Relaxed surfaces of Ba4FeNbO8 (P21/c)

Miller indices refer to the conventional cell with roughly a = 7.5 Å, b = 6.0 Å, c = 21.0 Å, beta = 98.1°. A slab's termination, or an adsorbate's site, needn't be the most stable one. Unless it was free, the lattice is the bulk crystal's, which may come from another functional.

A (102) slab (32 Ba, 8 Fe, 8 Nb and 64 O atoms), relaxed in r2SCAN:
112
Lattice="6.002 0 0 0 27.5226 0 0 0 27.2252" pbc="T T F"
O 1.299 8.47 7.482
O 1.702 22.231 7.482
Nb 1.525 9.779 8.718
O 3.066 10.801 8.738
Ba 4.535 12.967 8.73
Nb 1.476 23.54 8.718
O 5.937 24.562 8.738
Ba 4.468 26.728 8.73
Ba 1.556 6.314 9.049
Ba 1.445 20.075 9.049
Ba 4.255 3.574 9.195
O 0.067 10.846 9.167
Ba 4.748 17.335 9.195
O 2.934 24.607 9.167
O 2.35 0.317 9.432
O 0.651 14.078 9.432
O 4.115 6.183 9.58
O 4.888 19.944 9.58
O 5.47 1.415 9.679
O 1.755 3.475 9.661
O 3.533 15.176 9.679
O 1.246 17.236 9.661
Fe 1.285 1.677 10.008
Fe 1.716 15.439 10.008
O 1.778 8.745 10.255
O 1.223 22.507 10.255
Ba 4.436 9.351 10.67
Ba 4.567 23.112 10.67
Fe 4.699 5.986 11.338
Ba 1.404 12.33 11.294
Fe 4.304 19.747 11.338
Ba 1.597 26.091 11.294
O 0.57 6.145 11.352
O 4.414 12.376 11.374
O 2.431 19.907 11.352
O 4.589 26.138 11.374
O 4.347 4.14 11.78
O 4.656 17.901 11.78
O 1.398 1.337 11.984
O 1.603 15.099 11.984
Ba 4.54 1.322 12.167
Ba 4.463 15.083 12.167
Ba 1.59 4.037 12.336
Ba 1.411 17.798 12.336
O 4.085 7.275 12.557
O 4.917 21.037 12.557
Ba 1.514 8.028 12.781
Ba 1.487 21.789 12.781
O 5.863 10.436 12.869
O 3.09 10.451 12.94
O 3.14 24.198 12.869
O 5.913 24.213 12.94
Nb 4.465 11.737 13.18
Nb 4.538 25.498 13.18
O 0.046 13.229 13.535
O 2.955 26.99 13.535
O 3.047 13.228 13.688
O 5.956 26.989 13.688
Nb 1.537 0.959 14.044
Nb 1.464 14.72 14.044
O 2.912 2.244 14.285
O 0.089 16.005 14.285
O 0.139 2.259 14.355
Ba 4.489 4.669 14.444
O 2.862 16.021 14.355
Ba 4.514 18.43 14.444
O 1.917 5.419 14.667
O 1.084 19.18 14.667
Ba 4.413 8.66 14.888
Ba 4.59 22.421 14.888
Ba 1.462 11.374 15.056
Ba 1.539 25.135 15.056
O 4.604 11.359 15.24
O 4.399 25.12 15.24
O 1.658 8.555 15.444
O 1.343 22.316 15.444
O 1.588 0.319 15.849
O 1.413 14.08 15.849
Ba 4.597 0.367 15.929
O 5.434 6.551 15.873
Fe 1.305 6.709 15.886
Ba 4.406 14.128 15.929
O 3.569 20.312 15.873
Fe 1.696 20.471 15.886
Ba 1.566 3.344 16.554
Ba 1.435 17.106 16.554
O 4.223 3.952 16.97
O 4.78 17.713 16.97
Fe 4.718 11.019 17.217
Fe 4.285 24.781 17.217
O 0.534 11.28 17.545
O 2.467 25.042 17.545
O 1.889 6.512 17.645
O 4.248 9.222 17.565
O 1.112 20.273 17.645
O 4.755 22.984 17.565
O 3.655 12.382 17.794
O 5.348 26.143 17.794
Ba 1.747 9.121 18.029
Ba 1.254 22.883 18.029
O 5.934 1.851 18.057
O 3.069 15.612 18.057
Ba 4.447 6.382 18.177
Ba 4.556 20.143 18.177
O 2.935 1.895 18.485
Nb 4.476 2.917 18.506
Ba 1.535 13.49 18.493
O 0.066 15.656 18.485
Nb 4.527 16.678 18.506
Ba 1.466 27.252 18.493
O 4.701 4.225 19.744
O 4.302 17.986 19.744

A (102) slab (32 Ba, 8 Fe, 8 Nb and 64 O atoms), relaxed in r2SCAN:
112
Lattice="6.002 0 0 0 27.5226 0 0 0 26.3694" pbc="T T F"
O 4.371 3.766 8.131
O 4.632 17.527 8.131
Ba 1.565 3.651 8.234
O 0.505 11.092 8.19
Ba 1.436 17.412 8.234
O 2.496 24.853 8.19
Fe 4.732 10.843 8.322
Fe 4.271 24.604 8.322
O 4.286 9.085 8.631
O 4.717 22.847 8.631
O 1.545 6.184 8.779
O 1.456 19.945 8.779
Ba 4.535 6.341 8.94
Ba 4.468 20.102 8.94
Ba 1.631 8.998 9.169
Ba 1.521 13.194 9.245
Ba 1.37 22.76 9.169
Ba 1.48 26.956 9.245
O 3.826 12.064 9.277
O 5.177 25.825 9.277
O 5.974 1.777 9.523
O 3.029 15.538 9.523
O 3.101 1.686 9.704
O 5.902 15.447 9.704
Nb 4.525 2.967 9.828
Nb 4.478 16.729 9.828
O 5.958 4.457 10.324
O 3.045 18.218 10.324
O 2.975 4.402 10.411
O 0.026 18.163 10.411
Nb 1.539 5.94 10.782
Nb 1.462 19.701 10.782
O 0.142 7.246 10.99
O 2.859 21.007 10.99
O 2.981 7.133 11.07
O 0.02 20.894 11.07
Ba 4.515 9.397 11.345
Ba 4.488 23.158 11.345
O 1.903 10.052 11.547
Ba 4.396 13.624 11.451
O 1.098 23.814 11.547
Ba 4.607 27.385 11.451
Ba 1.49 2.513 11.711
Ba 1.511 16.274 11.711
O 1.802 13.282 11.91
O 1.199 27.043 11.91
O 4.627 2.553 12.002
O 4.376 16.315 12.002
O 5.445 11.538 12.33
O 3.558 25.299 12.33
Fe 1.3 11.546 12.478
Fe 1.701 25.307 12.478
O 1.4 5.247 12.592
O 1.601 19.008 12.592
Ba 4.586 5.435 12.708
Ba 4.417 19.196 12.708
Ba 1.585 8.324 13.659
Ba 1.416 22.085 13.659
O 4.401 8.513 13.777
O 4.602 22.274 13.777
Fe 4.301 2.214 13.89
Fe 4.702 15.975 13.89
O 2.445 2.222 14.038
O 0.556 15.984 14.038
O 1.626 11.207 14.366
O 1.375 24.968 14.366
O 4.803 0.478 14.459
O 4.2 14.24 14.459
Ba 4.491 11.247 14.658
Ba 4.512 25.009 14.658
O 4.904 3.708 14.822
O 4.099 17.469 14.822
Ba 1.396 0.136 14.917
Ba 1.605 13.897 14.917
Ba 1.514 4.363 15.023
Ba 1.487 18.125 15.023
O 5.982 6.627 15.299
O 3.021 20.389 15.299
O 3.143 6.514 15.379
O 5.86 20.276 15.379
Nb 4.541 7.82 15.587
Nb 4.462 21.582 15.587
O 2.957 9.304 16.044
O 5.976 9.358 15.958
O 0.044 23.065 16.044
O 3.027 23.12 15.958
Nb 1.524 10.793 16.54
Nb 1.477 24.554 16.54
O 0.1 12.074 16.665
O 2.901 25.836 16.665
O 2.972 11.984 16.845
O 0.029 25.745 16.845
Ba 4.522 0.566 17.123
O 0.824 1.698 17.091
Ba 4.48 14.327 17.123
O 2.177 15.459 17.091
Ba 4.633 4.762 17.199
Ba 4.37 18.523 17.199
Ba 1.535 7.42 17.428
Ba 1.466 21.181 17.428
O 4.546 7.577 17.59
O 4.457 21.338 17.59
O 1.285 4.676 17.738
O 1.716 18.437 17.738
Fe 1.732 2.918 18.046
Fe 1.269 16.679 18.046
Ba 4.566 10.11 18.134
Ba 4.437 23.871 18.134
O 3.506 2.668 18.18
O 1.371 9.995 18.237
O 5.497 16.43 18.18
O 1.63 23.756 18.237

A (100) slab (32 Ba, 8 Fe, 8 Nb and 64 O atoms), relaxed in r2SCAN:
112
Lattice="6.002 0 0 0 21.002 0 0 0 31.249" pbc="T T F"
Ba 4.408 7.777 7.975
Ba 4.595 18.278 7.975
O 2.063 8.031 8.58
O 0.938 18.532 8.58
Ba 1.551 5.611 9.634
O 4.513 5.894 9.602
Ba 1.45 16.112 9.634
O 4.49 16.395 9.602
O 5.394 9.097 9.69
O 3.609 19.598 9.69
O 3.119 3.36 9.916
O 5.915 3.376 9.855
O 3.088 13.877 9.855
O 5.884 13.861 9.916
Fe 1.271 8.965 10.018
Fe 1.73 19.466 10.018
Ba 4.702 0.838 10.36
Ba 4.301 11.339 10.36
O 1.129 0.056 10.739
Nb 4.538 4.268 10.706
O 1.872 10.557 10.739
Nb 4.465 14.769 10.706
O 1.427 7.665 11.472
O 1.573 18.166 11.472
Ba 4.54 7.613 11.798
Ba 4.463 18.114 11.798
Ba 1.526 2.826 11.939
O 2.954 5.285 11.919
Ba 1.475 13.327 11.939
O 0.047 15.786 11.919
O 0 5.262 11.954
O 3.001 15.763 11.954
O 4.549 2.835 12.269
O 4.454 13.336 12.269
O 4.244 10.291 12.95
O 4.759 20.792 12.95
Nb 1.527 6.193 13.11
Nb 1.474 16.694 13.11
Ba 1.638 9.677 13.333
Ba 1.363 20.178 13.333
Fe 4.292 1.491 13.634
Fe 4.711 11.992 13.634
O 2.445 1.402 13.847
O 0.556 11.903 13.847
O 0.141 7.225 13.989
O 2.926 7.159 13.973
O 0.075 17.66 13.973
O 2.86 17.726 13.989
O 1.477 4.719 14.298
O 1.524 15.22 14.298
Ba 4.591 4.808 14.511
Ba 4.412 15.309 14.511
O 5.031 2.168 15.186
O 3.972 12.669 15.186
Ba 4.54 8.987 15.367
Ba 4.463 19.488 15.367
Ba 1.54 2.57 15.882
Ba 1.461 13.071 15.882
O 2.03 9.389 16.063
O 0.971 19.89 16.063
Ba 1.59 6.749 16.741
Ba 1.411 17.25 16.741
O 4.478 6.838 16.951
O 4.525 17.339 16.951
O 3.143 4.332 17.259
O 5.927 4.397 17.275
O 5.86 14.833 17.259
O 3.076 14.898 17.275
O 5.446 10.154 17.402
O 3.557 20.655 17.402
Fe 1.291 10.065 17.615
Fe 1.71 20.566 17.615
Ba 4.64 1.879 17.916
Ba 4.363 12.38 17.916
Nb 4.528 5.363 18.14
Nb 4.475 15.864 18.14
O 1.244 1.266 18.298
O 1.757 11.767 18.298
O 1.549 8.721 18.98
O 1.452 19.222 18.98
O 3.001 6.294 19.296
O 5.956 6.272 19.329
Ba 4.527 8.731 19.31
O 0 16.795 19.296
O 3.047 16.773 19.329
Ba 4.476 19.232 19.31
Ba 1.539 3.943 19.451
Ba 1.462 14.444 19.451
O 4.429 3.891 19.776
O 4.574 14.392 19.776
O 4.874 1 20.509
Nb 1.537 7.289 20.544
O 4.129 11.501 20.509
Nb 1.464 17.79 20.544
Ba 1.301 0.217 20.889
Ba 1.7 10.718 20.889
Fe 4.272 2.591 21.231
Fe 4.731 13.092 21.231
O 0.119 8.197 21.333
O 2.882 18.698 21.333
O 2.914 8.181 21.394
O 0.087 18.682 21.394
O 2.393 2.459 21.558
O 1.511 5.662 21.647
Ba 4.553 5.945 21.614
O 0.608 12.96 21.558
O 1.49 16.163 21.647
Ba 4.45 16.446 21.614
O 5.064 3.525 22.668
O 3.939 14.026 22.668
Ba 1.407 3.779 23.274
Ba 1.594 14.28 23.274

A (101) slab (32 Ba, 8 Fe, 8 Nb and 64 O atoms), relaxed in r2SCAN:
112
Lattice="6.002 0 0 0 23.2885 0 0 0 31.1455" pbc="T T F"
Ba 1.595 4.685 8.326
O 4.424 4.981 8.286
O 5.974 2.666 9.163
O 3.134 2.596 9.281
Ba 4.618 19.479 9.298
O 1.563 7.092 9.523
Nb 4.553 3.736 9.706
Ba 4.563 7.191 9.71
O 0.947 19.911 9.81
O 4.29 9.916 10.042
O 0.523 11.948 10.062
Fe 4.75 11.687 10.154
Ba 4.707 0.37 10.429
Ba 1.632 9.641 10.539
O 3.624 21.265 10.516
O 0.009 5.046 10.634
O 2.999 4.985 10.691
Fe 1.746 21.262 10.864
O 1.128 22.979 11.062
Ba 1.533 2.743 11.362
Nb 1.562 6.314 11.385
O 3.866 12.637 11.398
O 4.558 18.117 11.43
Ba 1.529 13.661 11.65
Ba 1.469 17.989 11.57
O 4.63 2.769 11.681
O 0.177 7.58 11.942
O 2.987 7.449 11.992
O 3.087 15.859 12.467
O 5.919 15.795 12.578
Ba 4.515 9.548 12.735
O 1.585 20.459 12.659
O 1.43 5.283 13.047
Nb 4.487 16.99 13.029
Ba 4.495 20.542 12.965
Ba 4.618 5.315 13.088
O 1.912 10.147 13.121
O 4.758 0.105 13.264
Fe 4.317 1.946 13.383
O 2.466 1.956 13.608
O 0.073 18.315 13.802
O 3.059 18.326 13.809
Ba 1.366 23.002 13.803
Ba 4.402 13.607 13.876
O 5.441 11.374 14.24
O 1.803 13.153 14.274
Fe 1.29 11.332 14.395
Ba 1.567 7.833 14.61
O 5.034 3.075 14.669
Ba 1.519 16.129 14.717
Nb 1.5 19.631 14.652
O 4.42 8.141 14.942
O 4.433 16.141 14.98
O 2.893 20.845 15.148
Ba 1.54 3.703 15.16
O 0.093 20.769 15.174
O 3.108 5.84 15.996
O 5.908 5.917 15.97
Ba 4.461 22.983 15.983
O 1.568 10.544 16.164
O 1.581 18.545 16.202
Ba 4.482 10.556 16.427
O 0.966 0.322 16.475
Nb 4.501 7.055 16.492
Ba 4.434 18.851 16.532
Fe 4.711 15.352 16.75
O 4.198 13.531 16.871
O 0.56 15.311 16.905
Ba 4.635 3.683 17.34
O 2.942 8.359 17.336
O 5.928 8.37 17.343
Ba 1.6 13.079 17.268
O 3.535 1.441 17.535
Fe 1.684 1.451 17.76
O 1.242 3.292 17.88
O 4.089 16.537 18.023
Nb 1.514 9.696 18.116
Ba 1.383 21.37 18.055
O 4.57 21.403 18.096
Ba 1.506 6.144 18.179
Ba 1.486 17.137 18.409
O 4.417 6.226 18.485
O 0.082 10.89 18.567
O 2.914 10.826 18.678
O 5.825 19.106 19.201
O 3.015 19.236 19.151
O 1.371 0.628 19.462
Ba 4.472 13.024 19.495
Ba 4.532 8.696 19.574
O 1.443 8.568 19.714
O 2.135 14.047 19.747
Ba 4.468 0.654 19.782
Nb 4.438 20.371 19.758
O 4.873 3.705 20.082
Fe 4.255 5.423 20.28
O 5.992 21.64 20.51
O 3.001 21.7 20.452
O 2.378 5.42 20.628
Ba 4.369 17.045 20.605
Ba 1.294 3.027 20.715
Fe 1.252 14.999 20.991
O 5.478 14.737 21.083
O 1.711 16.769 21.102
O 5.054 6.773 21.334
Ba 1.439 19.495 21.433
Nb 1.448 22.949 21.438
O 4.438 19.593 21.621
Ba 1.384 7.206 21.846
O 2.867 0.8 21.863
O 0.027 0.732 21.98
Ba 4.406 22 22.817
O 1.577 21.705 22.857

A (10-2) slab (32 Ba, 8 Fe, 8 Nb and 64 O atoms), relaxed in r2SCAN:
112
Lattice="6.002 0 0 0 24.0861 0 0 0 27.9953" pbc="T T F"
O 5.974 3.953 8.043
O 3.029 15.996 8.043
O 3.05 3.855 8.063
Ba 1.526 10.448 8.062
O 5.953 15.898 8.063
Ba 1.475 22.491 8.062
O 3.85 10.97 8.453
O 5.153 23.013 8.453
Nb 4.519 3.997 9.143
Nb 4.484 16.04 9.143
Ba 1.548 5.764 9.16
Ba 1.453 17.807 9.16
Ba 1.488 2.217 9.323
Ba 1.513 14.26 9.323
O 4.444 5.954 9.415
O 4.559 17.997 9.415
Ba 4.406 8.596 9.468
Ba 4.597 20.639 9.468
Fe 4.382 0.09 9.725
O 4.629 1.99 9.684
O 1.73 8.497 9.688
O 0.508 11.865 9.655
Fe 4.621 12.133 9.725
O 4.374 14.033 9.684
O 1.271 20.54 9.688
O 2.493 23.908 9.655
O 2.963 4.013 10.84
O 0.038 16.056 10.84
O 0.088 4.103 10.857
O 2.913 16.147 10.857
O 4.065 11.645 11.43
O 4.938 23.688 11.43
Fe 1.27 8.13 11.534
Fe 1.731 20.173 11.534
O 5.416 8.31 11.623
O 3.587 20.353 11.623
O 1.627 6.299 11.878
O 1.374 18.342 11.878
Ba 4.535 5.891 12.12
Ba 1.434 11.612 12.15
Ba 4.468 17.934 12.12
Ba 1.567 23.655 12.15
Nb 1.551 4.058 12.281
Nb 1.45 16.101 12.281
O 1.471 2.167 12.367
O 1.53 14.21 12.367
Ba 4.601 2.114 12.546
Ba 4.402 14.157 12.546
O 1.885 9.135 12.976
O 1.116 21.178 12.976
Ba 4.381 9.804 13.414
Ba 4.622 21.847 13.414
O 2.939 4.31 13.606
O 0.184 4.416 13.643
O 0.062 16.353 13.606
O 2.817 16.459 13.643
O 3.185 0.01 14.352
O 5.939 0.117 14.389
O 5.818 12.053 14.352
O 3.064 12.16 14.389
Ba 1.621 6.666 14.58
Ba 1.38 18.709 14.58
O 4.118 7.335 15.018
O 4.885 19.378 15.018
Ba 1.6 2.312 15.452
Ba 1.401 14.355 15.452
O 4.471 2.259 15.627
O 4.532 14.303 15.627
Nb 4.552 0.369 15.714
Nb 4.451 12.412 15.714
Ba 4.567 4.857 15.847
Ba 4.436 16.9 15.847
Ba 1.467 10.579 15.875
Ba 1.534 22.622 15.875
O 4.375 10.172 16.116
O 4.628 22.215 16.116
O 0.586 8.16 16.37
O 2.415 20.203 16.37
Fe 4.732 8.34 16.459
Fe 4.271 20.383 16.459
O 1.936 4.825 16.565
O 1.065 16.869 16.565
O 3.088 0.323 17.139
O 5.915 12.366 17.139
O 5.964 0.415 17.155
O 3.039 12.458 17.155
O 1.629 2.437 18.311
Fe 1.382 4.337 18.27
O 5.494 4.604 18.342
O 4.271 7.971 18.305
O 1.372 14.48 18.311
Fe 1.619 16.38 18.27
O 3.509 16.648 18.342
O 4.732 20.015 18.305
Ba 1.598 7.872 18.525
Ba 1.403 19.915 18.525
O 1.559 10.514 18.579
O 1.442 22.557 18.579
Ba 4.488 2.21 18.675
Ba 4.515 14.253 18.675
Ba 4.454 10.704 18.836
Ba 4.549 22.747 18.836
Nb 1.518 0.428 18.852
Nb 1.483 12.471 18.852
O 2.154 5.499 19.541
O 0.847 17.542 19.541
O 0.048 0.571 19.932
Ba 4.477 6.023 19.935
O 2.953 12.614 19.932
Ba 4.526 18.066 19.935
O 2.974 0.472 19.952
O 0.027 12.515 19.952
